Relaxed structures from a DFT study of interstitial H near the interface of amorphous Al2O3 on amorphous In3GaZn2O8

They can include metastable forms and reference structures, such as a clean host or a free molecule. Learned potentials proposed many of the starting structures, and made any amorphous part.

A periodic cell (Al52Ga10HIn30O158Zn20, charge +1), relaxed in r2SCAN:
271
Lattice="11 0 0 0 11 0 0 0 26.1985" pbc="T T T"
O 0.384 10.14 0.196
O 7.568 9.461 0.259
In 8.23 3.534 0.384
O 9.81 4.854 0.367
In 2.571 3.719 0.554
O 5.545 7.166 0.594
Zn 6.968 0.223 0.823
Zn 3.59 0.351 0.775
Ga 5.745 5.274 1.031
O 5.987 3.177 1.118
In 3.49 7.453 1.118
In 9.433 9.114 1.082
O 1.357 7.801 1.167
O 3.877 5.205 1.404
In 0.227 6.026 1.378
Zn 0.009 2.518 1.618
O 9.139 2.279 1.732
O 3.298 9.681 1.733
O 3.301 2.052 1.897
Zn 1.362 9.774 1.953
O 1.079 4.042 2.233
O 9.554 7.353 2.285
O 5.865 0.097 2.431
O 0.855 0.834 2.555
O 8.866 10.498 2.565
O 6.64 5.627 2.672
In 5.347 2.112 2.77
Zn 8.497 5.851 2.974
O 4.023 7.241 3.187
Zn 4.05 5.116 3.38
Ga 10.334 0.114 3.488
Ga 2.344 1.574 3.459
Zn 8.85 2.715 3.563
O 0.648 6.534 3.603
O 0.236 9.445 3.603
In 4.304 9.497 3.564
O 7.152 1.955 3.947
O 9.485 4.489 3.975
Ga 10.255 7.734 4.067
O 4.734 3.518 4.169
O 6.155 8.925 4.227
In 7.265 10.703 4.165
O 3.553 0.402 4.26
In 0.684 4.457 4.297
Zn 2.384 7.131 4.313
In 6.311 6.873 4.53
O 10.034 1.494 4.612
O 2.677 5.287 4.834
O 8.549 7.096 4.836
O 1.767 2.604 4.874
O 2.949 8.757 5.204
Zn 1.168 9.493 5.372
In 6.291 2.885 5.621
O 6.857 5.017 5.648
O 8.83 10.158 5.573
O 10.825 8.096 5.867
Zn 4.292 0.522 6.047
O 6.323 0.494 5.984
In 8.967 4.946 6.061
In 3.112 3.923 6.252
O 0.119 4.864 6.28
O 5.101 6.905 6.254
In 9.169 1.031 6.487
Zn 1.155 1.611 6.504
O 4.496 2.399 6.605
O 8.114 2.953 6.726
In 8.861 8.399 6.806
O 1.112 10.676 6.847
Zn 0.379 6.585 7.049
In 3.88 8.274 7.121
Zn 5.859 5.482 7.305
O 10.592 2.069 7.478
O 9.326 6.423 7.601
O 4.276 10.315 7.605
O 2.113 2.818 7.748
O 1.773 7.776 7.844
O 7.138 8.717 7.937
In 6.424 10.752 7.99
O 4.162 4.721 8.078
Ga 0.915 9.483 8.212
O 8.357 0.547 8.381
In 3.994 2.534 8.707
In 7.775 2.769 8.842
O 10.162 9.141 8.771
O 5.945 1.708 8.907
O 6.821 4.825 8.893
In 0.371 3.015 9.113
Zn 8.632 5.599 9.232
O 4.357 8.032 9.226
O 9.429 3.853 9.697
Zn 2.276 7.508 9.802
O 1.809 9.651 9.827
In 6.556 8.147 9.879
In 3.951 10.107 9.873
O 3.261 1.074 10.013
In 4.813 5.204 10.052
In 9.252 0.063 10.182
O 6.081 10.19 10.164
Ga 10.153 8.046 10.326
O 10.852 1.321 10.352
O 1.835 3.738 10.387
O 8.498 7.194 10.389
O 0.525 6.895 10.59
Zn 1.494 0.429 10.666
O 4.63 3.248 10.718
Zn 5.95 1.634 10.918
O 7.947 1.666 10.869
O 3.197 6.318 11.051
O 6.008 6.501 11.142
O 9.853 9.504 11.511
Ga 2.995 2.751 11.568
In 1.424 5.312 11.833
In 9.21 2.955 11.855
O 3.721 9.536 12.01
Zn 7.863 6.391 12.133
O 2.09 1.294 12.319
In 4.477 7.48 12.299
O 10.828 4.011 12.404
O 7.937 4.535 12.598
O 5.307 1.225 12.681
O 6.235 8.566 12.685
O 2.897 4.09 12.842
Zn 5.513 10.342 12.797
O 9.999 1.391 13.283
Ga 9.916 8.955 13.293
O 8.695 7.559 13.492
Ga 0.816 1.437 13.592
O 0.623 8.394 13.738
In 2.457 9.482 13.661
O 0.894 5.674 14
O 3.395 7.54 14.017
Al 10.938 4.236 14.129
Ga 5.879 2.051 14.197
O 5.663 3.897 14.253
Al 7.51 4.217 14.281
Zn 3.83 4.497 14.368
O 7.69 2.414 14.457
In 7.124 8.501 14.581
O 1.318 10.972 14.598
O 0.917 2.895 14.71
O 6.338 10.448 14.677
O 9.401 9.919 14.814
Al 0.75 7.092 14.945
O 9.438 4.497 15.033
In 9.124 1.069 15.198
O 7.269 5.705 15.357
O 3.041 9.386 15.75
O 5.231 1.568 15.921
O 4.036 5.769 15.916
O 10.204 7.255 15.855
Al 3.624 7.636 15.861
Al 8.963 5.974 15.951
O 5.604 7.684 15.953
O 1.907 6.878 16.233
Al 6.13 0.06 16.293
O 2.991 3.527 16.28
Al 9.757 8.959 16.301
Al 1.8 10.538 16.294
Al 5.758 5.859 16.393
Al 1.206 2.652 16.453
O 8.072 8.461 16.627
O 10.373 2.07 16.671
Al 2.375 5.194 16.718
O 7.816 0.395 16.79
O 2.009 1.165 16.919
Al 4.531 2.873 16.939
O 0.259 9.732 16.968
O 0.643 4.303 17.067
O 5.721 4.187 17.223
Al 9.755 3.578 17.387
O 5.479 9.849 17.408
O 8.879 5.17 17.536
Al 6.527 8.279 17.492
O 8.023 2.89 17.83
O 3.841 7.743 17.898
O 6.616 6.414 17.975
Al 7.25 4.468 18.106
O 2.571 10.278 18.239
Al 7.909 1.23 18.342
Al 4.061 9.408 18.349
O 4.196 2.045 18.44
O 2.527 5.301 18.489
Al 2.525 1.171 18.729
Al 0.818 9.641 18.701
O 1.432 2.607 18.916
Al 2.691 6.965 18.984
Al 1.05 4.385 19.068
O 6.462 0.614 19.168
O 10.17 3.509 19.191
O 1.325 8.021 19.186
O 6.816 8.561 19.25
O 9.313 0.898 19.38
O 10.991 5.774 19.426
O 10.159 9.097 19.351
O 0.766 0.236 19.595
Al 10.866 1.88 19.572
Al 7.203 6.838 19.707
Al 5.066 1.571 19.941
O 7.484 4.766 19.869
Al 10.685 7.443 19.949
Al 9.398 5.062 19.955
O 8.914 6.841 20.126
O 4.499 9.366 20.155
Al 6.362 10.007 20.279
Al 9.461 10.378 20.296
O 3.344 0.931 20.402
O 3.35 6.792 20.625
O 5.883 6.405 20.852
O 5.902 2.837 20.954
O 1.676 4.419 21.044
O 7.943 10.222 21.083
O 0.372 1.94 21.326
Al 6.116 4.646 21.292
Al 4.794 7.785 21.314
O 5.534 0.361 21.372
Al 0.92 0.24 21.484
Al 3.789 10.548 21.471
O 0.373 7.292 21.639
O 2.072 9.893 21.558
O 9.765 4.637 21.651
Al 2.947 5.462 21.672
O 10.403 10.41 21.771
O 6.139 8.782 21.991
Al 1.273 3.116 22.202
O 4.357 4.551 22.187
Al 6.48 1.633 22.273
Al 1.711 8.303 22.411
Al 0.068 5.655 22.535
O 8.148 2.179 22.594
O 3.567 8.261 22.616
Al 7.535 9.568 22.668
O 7.154 4.815 22.81
Al 8.719 3.909 22.873
O 2.733 2.438 23.009
O 1.976 6.169 23.081
O 3.946 10.922 23.306
O 0.534 4.055 23.44
O 0.987 0.457 23.456
Al 4.162 3.364 23.49
O 8.983 8.93 23.48
Al 10.439 10.064 23.485
O 6.992 0.062 23.563
O 5.592 2.342 23.669
Al 2.624 0.886 23.894
O 9.953 5.967 23.861
O 0.748 8.851 23.861
H 2.07 5.881 24.015
O 5.003 6.429 24.038
Al 6.564 5.765 24.216
Al 4.152 7.905 24.23
Al 8.523 1.528 24.26
Al 5.388 10.791 24.349
Al 9.261 7.423 24.437
O 9.221 3.304 24.498
O 9.812 0.365 24.611
O 7.554 7.131 24.823
O 5.374 9.091 24.82
Al 10.844 4.158 25.131
O 4.056 3.393 25.264
O 2.803 8.032 25.338
Al 0.496 0.746 25.401
O 2.323 0.756 25.581
Al 5.669 2.519 25.592
O 6.636 4.668 25.602
Al 1.023 8.477 25.64
O 7.431 1.758 25.66
O 5.156 0.733 25.834
O 1.292 5.118 25.828
O 10.27 7.855 25.805
Al 6.543 8.211 25.829
O 0.403 2.482 25.884

A periodic cell (Al52Ga10HIn30O158Zn20, charge +1), relaxed in r2SCAN:
271
Lattice="11 0 0 0 11 0 0 0 26.1985" pbc="T T T"
O 0.423 10.156 0.197
In 8.271 3.539 0.349
O 9.9 4.846 0.349
O 7.568 9.448 0.253
In 2.609 3.631 0.567
O 5.589 7.154 0.626
Zn 6.95 0.2 0.818
Zn 3.613 0.324 0.772
Ga 5.759 5.257 1.031
O 5.981 3.167 1.102
In 3.529 7.452 1.124
In 9.433 9.145 1.077
O 1.38 7.78 1.173
O 3.878 5.188 1.381
In 0.163 6.098 1.437
Zn 0.019 2.574 1.583
O 9.161 2.321 1.731
O 3.301 9.672 1.744
O 3.317 2.025 1.915
Zn 1.366 9.776 1.955
O 1.107 4.12 2.16
O 9.525 7.379 2.306
O 5.858 0.09 2.441
O 0.85 0.873 2.537
O 8.864 10.523 2.555
O 6.628 5.597 2.694
In 5.371 2.116 2.765
Zn 8.469 5.873 3.03
O 4.033 7.228 3.194
Zn 4.057 5.104 3.363
Ga 10.339 0.143 3.464
Ga 2.344 1.562 3.469
Zn 8.852 2.723 3.568
O 0.631 6.556 3.619
O 0.235 9.468 3.6
In 4.302 9.496 3.581
O 7.162 1.953 3.95
O 9.502 4.496 3.969
Ga 10.238 7.763 4.091
O 4.74 3.509 4.159
O 6.151 8.922 4.24
In 7.263 10.702 4.176
O 3.514 0.377 4.286
In 0.692 4.466 4.277
Zn 2.387 7.127 4.317
In 6.287 6.869 4.542
O 10.031 1.496 4.615
O 2.679 5.28 4.813
O 8.542 7.099 4.842
O 1.755 2.62 4.856
O 2.943 8.749 5.208
Zn 1.172 9.511 5.374
In 6.285 2.884 5.622
O 8.815 10.155 5.585
O 6.864 5.019 5.653
O 10.819 8.118 5.877
O 6.305 0.498 5.981
Zn 4.279 0.529 6.06
In 8.978 4.929 6.074
In 3.098 3.946 6.269
O 0.135 4.878 6.265
O 5.075 6.887 6.258
In 9.177 1.026 6.494
Zn 1.144 1.629 6.498
O 4.481 2.411 6.599
O 8.108 2.947 6.724
In 8.859 8.401 6.832
O 1.088 10.692 6.85
Zn 0.377 6.594 7.05
In 3.877 8.273 7.132
Zn 5.863 5.479 7.312
O 10.581 2.114 7.459
O 9.329 6.415 7.602
O 4.268 10.314 7.607
O 2.108 2.819 7.746
O 1.772 7.781 7.842
O 7.124 8.71 7.941
In 6.42 10.751 7.989
O 4.156 4.722 8.082
Ga 0.91 9.488 8.211
O 8.358 0.541 8.381
In 3.989 2.533 8.708
In 7.773 2.767 8.845
O 10.157 9.129 8.764
O 5.943 1.707 8.899
O 6.82 4.82 8.894
In 0.366 3.012 9.122
Zn 8.63 5.595 9.239
O 4.356 8.035 9.232
O 9.425 3.849 9.699
Zn 2.271 7.511 9.806
O 1.804 9.647 9.826
In 6.553 8.153 9.895
In 3.95 10.105 9.88
O 3.258 1.07 10.009
In 4.809 5.198 10.06
In 9.239 0.06 10.194
O 6.083 10.198 10.159
O 10.852 1.304 10.327
Ga 10.152 8.043 10.327
O 1.843 3.734 10.382
O 8.496 7.194 10.385
O 0.521 6.887 10.582
Zn 1.492 0.423 10.669
O 4.629 3.241 10.715
Zn 5.946 1.625 10.918
O 7.942 1.663 10.868
O 3.196 6.316 11.048
O 6.007 6.496 11.142
O 9.852 9.501 11.508
Ga 2.996 2.747 11.572
In 1.426 5.308 11.832
In 9.199 2.95 11.869
O 3.72 9.531 12.008
Zn 7.864 6.387 12.132
O 2.085 1.292 12.316
In 4.478 7.474 12.302
O 10.839 3.987 12.393
O 7.922 4.527 12.578
O 5.3 1.223 12.682
O 6.236 8.568 12.674
O 2.903 4.088 12.841
Zn 5.507 10.34 12.81
O 9.997 1.381 13.28
Ga 9.914 8.956 13.295
O 8.692 7.56 13.48
Ga 0.814 1.43 13.596
O 0.62 8.382 13.726
In 2.453 9.469 13.658
O 0.891 5.667 13.984
O 3.394 7.527 14.013
Al 10.942 4.224 14.119
Ga 5.877 2.05 14.198
O 5.666 3.894 14.243
Al 7.515 4.215 14.271
O 7.691 2.408 14.443
Zn 3.831 4.487 14.374
In 7.121 8.491 14.579
O 1.314 10.96 14.59
O 0.916 2.886 14.714
O 6.341 10.442 14.674
O 9.403 9.916 14.815
Al 0.745 7.082 14.936
O 9.425 4.503 14.979
In 9.123 1.068 15.205
O 7.266 5.7 15.348
O 3.042 9.377 15.736
O 10.198 7.244 15.844
O 5.233 1.563 15.922
O 4.037 5.758 15.916
Al 8.965 5.953 15.937
Al 3.625 7.625 15.862
O 5.606 7.674 15.947
O 1.904 6.865 16.22
Al 6.133 0.054 16.291
O 2.991 3.515 16.285
Al 9.757 8.949 16.301
Al 1.801 10.525 16.288
Al 5.76 5.844 16.393
Al 1.205 2.642 16.465
O 8.07 8.46 16.62
O 10.372 2.065 16.675
Al 2.366 5.182 16.715
O 7.816 0.391 16.794
O 2.011 1.148 16.912
Al 4.527 2.858 16.953
O 0.265 9.716 16.958
O 0.637 4.294 17.066
O 5.727 4.169 17.225
Al 9.771 3.563 17.427
O 5.483 9.843 17.401
O 8.881 5.145 17.515
Al 6.528 8.272 17.486
O 8.033 2.873 17.848
O 3.839 7.743 17.875
O 6.617 6.4 17.968
Al 7.258 4.448 18.111
O 2.574 10.26 18.231
Al 4.071 9.401 18.35
Al 7.912 1.214 18.354
O 4.19 2.017 18.45
O 2.535 5.298 18.475
Al 2.519 1.142 18.731
Al 0.82 9.622 18.694
O 1.429 2.588 18.895
Al 2.698 6.961 18.97
Al 1.088 4.377 19.109
O 6.464 0.6 19.183
O 10.175 3.499 19.226
O 1.318 8.002 19.178
O 6.818 8.551 19.243
O 10.153 9.1 19.331
O 9.325 0.894 19.385
O 0.011 5.76 19.456
O 0.778 0.217 19.592
Al 10.879 1.868 19.587
Al 7.203 6.826 19.69
O 7.49 4.741 19.876
Al 10.663 7.444 19.941
Al 5.052 1.54 19.955
Al 9.415 5.058 19.986
O 8.908 6.825 20.076
O 4.518 9.356 20.148
Al 6.377 9.993 20.291
Al 9.482 10.376 20.3
O 3.335 0.882 20.416
O 3.397 6.799 20.582
O 5.91 6.399 20.858
O 5.879 2.826 20.96
O 1.755 4.376 20.987
O 7.964 10.219 21.084
O 0.417 1.92 21.331
Al 6.103 4.641 21.289
Al 4.821 7.781 21.292
O 5.537 0.341 21.39
Al 0.957 0.208 21.476
Al 3.779 10.481 21.494
O 0.204 7.38 21.649
O 2.067 9.83 21.581
O 9.78 4.676 21.695
Al 2.932 5.515 21.683
O 10.411 10.436 21.782
O 6.181 8.772 21.978
Al 1.33 3.117 22.171
O 4.362 4.583 22.192
Al 6.466 1.631 22.263
Al 1.713 8.16 22.428
O 8.148 2.144 22.573
Al 0.153 5.721 22.559
O 3.639 8.281 22.601
Al 7.576 9.551 22.665
Al 8.712 3.861 22.826
O 7.164 4.789 22.806
O 1.941 6.306 22.926
O 2.773 2.427 23
O 3.964 10.906 23.325
O 0.607 4.063 23.41
O 1.018 0.442 23.486
Al 4.176 3.387 23.481
O 9.019 8.92 23.497
Al 10.485 10.056 23.485
O 7.026 0.043 23.588
O 5.609 2.354 23.674
Al 2.657 0.891 23.898
O 0.763 8.829 23.884
O 10.089 5.939 23.977
O 5.037 6.399 24.103
Al 8.504 1.471 24.239
Al 6.604 5.747 24.216
Al 4.155 7.862 24.215
Al 5.409 10.746 24.347
O 9.227 3.299 24.464
Al 9.322 7.414 24.45
O 9.837 0.368 24.619
O 7.607 7.11 24.815
O 5.385 9.052 24.821
Al 10.797 4.216 25.02
H 1.816 5.614 25.019
O 4.071 3.391 25.265
Al 0.526 0.778 25.382
O 2.825 8.007 25.356
O 2.357 0.807 25.596
Al 5.684 2.495 25.582
O 6.695 4.674 25.621
Al 1.05 8.492 25.645
O 7.45 1.753 25.661
O 1.363 5.145 25.745
O 5.181 0.706 25.831
Al 6.566 8.177 25.814
O 0.466 2.548 25.857
O 10.29 7.856 25.852

A periodic cell (Al52Ga10HIn30O158Zn20, charge -1), relaxed in r2SCAN:
271
Lattice="11 0 0 0 11 0 0 0 26.1985" pbc="T T T"
O 7.576 9.522 0.16
O 0.278 10.073 0.213
In 8.161 3.523 0.448
In 2.622 3.779 0.683
Zn 6.868 0.193 0.798
Zn 3.543 0.347 0.756
O 5.556 7.487 0.758
O 5.977 3.163 1.019
Ga 5.816 5.641 1.142
In 3.447 7.553 1.088
O 1.291 7.768 1.147
In 9.367 9.092 1.067
O 9.434 4.964 1.217
O 3.944 5.308 1.382
In 0.149 6.041 1.426
Zn 0.012 2.506 1.61
O 9.153 2.179 1.704
O 3.235 9.711 1.772
O 3.321 2.024 1.939
Zn 1.305 9.755 1.95
O 1.131 3.962 2.3
O 9.459 7.489 2.414
O 5.845 0.11 2.481
O 0.854 0.826 2.549
O 8.843 10.473 2.608
In 5.383 2.168 2.717
Zn 8.522 5.71 2.749
O 6.583 5.737 2.85
O 3.906 7.292 3.163
Zn 4.132 5.218 3.409
Ga 10.327 0.116 3.469
Ga 2.339 1.554 3.473
Zn 8.899 2.727 3.521
O 0.581 6.523 3.639
O 0.251 9.462 3.65
In 4.285 9.476 3.578
O 7.175 1.996 3.928
O 4.756 3.551 4.149
O 9.468 4.479 4.088
Ga 10.209 7.764 4.128
In 7.264 10.716 4.161
O 3.455 0.332 4.333
In 0.666 4.446 4.327
Zn 2.318 7.137 4.314
O 6.129 8.954 4.302
O 10.046 1.488 4.613
In 6.455 6.93 4.649
O 2.684 5.3 4.835
O 1.777 2.593 4.899
O 8.576 7.149 5.044
O 2.957 8.711 5.262
Zn 1.209 9.528 5.375
In 6.316 2.91 5.601
O 8.809 10.163 5.625
O 6.877 5.016 5.729
O 10.871 8.124 5.922
Zn 4.309 0.533 6.045
O 6.334 0.526 5.987
In 8.99 4.975 6.109
In 3.117 3.918 6.23
O 0.164 4.851 6.341
O 5.171 6.936 6.327
In 9.164 1.048 6.477
Zn 1.177 1.593 6.511
O 4.517 2.418 6.601
O 8.129 2.95 6.756
In 8.898 8.414 6.874
O 1.186 10.669 6.886
Zn 0.414 6.586 7.068
In 3.897 8.276 7.148
Zn 5.867 5.47 7.352
O 10.617 2.008 7.507
O 4.303 10.325 7.627
O 9.384 6.425 7.683
O 2.13 2.821 7.751
O 1.802 7.764 7.897
O 7.181 8.741 8.027
In 6.439 10.757 7.987
O 4.167 4.722 8.108
Ga 0.94 9.469 8.224
O 8.365 0.552 8.389
In 4.008 2.543 8.703
O 10.185 9.153 8.808
O 5.949 1.705 8.91
In 7.784 2.761 8.856
O 6.836 4.806 8.946
In 0.387 3.019 9.101
Zn 8.643 5.59 9.27
O 4.375 8.054 9.274
O 9.45 3.841 9.713
Zn 2.298 7.501 9.834
O 1.813 9.657 9.853
In 3.952 10.127 9.876
O 3.247 1.093 10.02
In 6.568 8.185 9.957
In 4.839 5.185 10.079
In 9.27 0.054 10.171
O 6.074 10.236 10.208
Ga 10.169 8.038 10.349
O 10.845 1.343 10.386
O 1.84 3.727 10.398
O 8.513 7.193 10.425
O 0.544 6.897 10.635
Zn 1.481 0.43 10.676
O 4.645 3.231 10.729
Zn 5.966 1.601 10.919
O 7.959 1.649 10.879
O 3.213 6.293 11.067
O 6.026 6.488 11.171
O 9.856 9.505 11.524
Ga 3.007 2.721 11.562
In 9.249 2.923 11.85
In 1.439 5.288 11.854
O 3.727 9.529 12.01
Zn 7.884 6.355 12.145
O 2.094 1.272 12.332
In 4.49 7.475 12.298
O 10.849 3.987 12.434
O 7.951 4.498 12.584
O 5.294 1.228 12.686
O 6.253 8.581 12.654
O 2.902 4.051 12.848
Zn 5.509 10.347 12.787
O 10.008 1.375 13.3
Ga 9.911 8.949 13.3
O 8.692 7.548 13.493
Ga 0.827 1.419 13.613
In 2.446 9.456 13.64
O 0.614 8.36 13.718
O 0.912 5.644 14.022
O 3.392 7.516 13.996
Ga 5.878 2.038 14.206
O 5.673 3.883 14.233
Al 10.957 4.202 14.164
Al 7.522 4.193 14.271
Zn 3.832 4.458 14.376
O 7.69 2.391 14.464
In 7.121 8.501 14.571
O 1.297 10.925 14.58
O 0.923 2.856 14.746
O 6.332 10.446 14.669
O 9.39 9.903 14.819
Al 0.738 7.077 14.94
O 9.426 4.481 15.01
In 9.134 1.062 15.217
O 7.262 5.688 15.332
O 3.059 9.373 15.708
O 10.193 7.239 15.846
Al 3.626 7.62 15.845
O 5.227 1.56 15.93
O 4.029 5.753 15.89
Al 8.951 5.958 15.936
O 5.605 7.665 15.921
O 1.906 6.885 16.212
Al 6.128 0.052 16.292
O 2.991 3.516 16.285
Al 9.751 8.942 16.31
Al 1.814 10.506 16.274
Al 5.751 5.832 16.375
Al 1.214 2.635 16.519
O 8.062 8.443 16.613
O 10.373 2.052 16.695
Al 2.339 5.184 16.681
O 7.814 0.381 16.788
O 2.05 1.129 16.87
O 0.269 9.706 16.932
Al 4.517 2.855 16.964
O 0.613 4.325 16.992
O 5.718 4.165 17.21
Al 9.765 3.585 17.384
O 5.475 9.83 17.38
O 8.865 5.159 17.513
Al 6.514 8.256 17.476
O 8.023 2.882 17.812
O 3.835 7.732 17.849
O 6.594 6.392 17.949
Al 7.244 4.451 18.111
O 2.57 10.241 18.195
Al 7.889 1.23 18.34
Al 4.064 9.387 18.33
O 2.517 5.297 18.433
O 4.178 2.034 18.465
Al 2.506 1.127 18.711
Al 0.817 9.621 18.675
O 1.406 2.596 18.759
Al 2.684 6.952 18.945
Al 1.092 4.383 19.11
O 1.302 7.995 19.146
O 6.437 0.624 19.152
O 10.177 3.506 19.175
O 6.784 8.538 19.225
O 10.133 9.107 19.271
O 9.307 0.896 19.352
O 0.012 5.762 19.443
O 0.783 0.236 19.52
Al 10.864 1.867 19.521
Al 7.176 6.809 19.686
O 7.479 4.746 19.866
Al 10.634 7.447 19.906
Al 5.039 1.558 19.985
Al 9.403 5.048 19.96
O 8.891 6.824 20.016
O 4.475 9.354 20.115
Al 6.335 9.983 20.284
Al 9.442 10.368 20.253
O 3.294 0.89 20.398
O 3.394 6.764 20.54
O 1.821 4.328 20.906
O 5.889 6.391 20.852
O 5.882 2.835 21.013
O 7.933 10.212 21.043
O 0.437 1.94 21.24
Al 4.783 7.77 21.266
O 5.513 0.341 21.354
Al 6.114 4.657 21.373
Al 0.948 0.222 21.45
O 2.019 9.796 21.494
Al 3.728 10.478 21.465
O 9.806 4.659 21.635
O 0.11 7.437 21.62
Al 2.928 5.499 21.677
O 10.388 10.461 21.706
O 6.135 8.783 21.906
Al 1.357 3.113 22.109
Al 6.499 1.61 22.294
O 4.365 4.609 22.259
Al 1.657 8.162 22.385
Al 0.072 5.766 22.532
O 3.59 8.223 22.569
Al 7.519 9.544 22.64
O 8.098 2.351 22.714
O 1.839 6.309 22.812
O 7.165 4.937 22.864
O 2.768 2.477 22.991
Al 8.791 4.184 23.02
O 0.583 4.053 23.344
O 3.843 10.853 23.255
O 0.995 0.476 23.379
O 8.985 8.923 23.411
Al 10.417 10.042 23.399
O 7.03 0.059 23.497
Al 4.228 3.393 23.594
O 5.375 1.955 23.668
O 9.758 5.897 23.766
O 0.705 8.848 23.843
Al 2.622 0.926 23.872
Al 4.086 7.971 24.227
Al 5.348 10.933 24.236
Al 8.537 1.562 24.26
Al 6.436 5.687 24.376
O 4.904 6.472 24.368
Al 9.154 7.406 24.377
O 9.814 0.356 24.542
H 5.688 4.02 24.484
O 9.303 3.391 24.633
O 7.425 7.254 24.654
O 5.326 9.194 24.718
Al 0.051 3.851 24.996
O 3.824 3.088 25.343
O 2.744 8.133 25.347
Al 0.486 0.613 25.363
O 2.285 0.554 25.532
O 7.395 1.8 25.592
Al 5.575 2.442 25.577
Al 0.945 8.44 25.607
Al 6.483 8.313 25.72
O 10.193 7.761 25.77
O 5.162 0.654 25.886
O 0.418 2.326 25.87
O 1.041 4.95 25.979
O 6.989 5.179 26.015
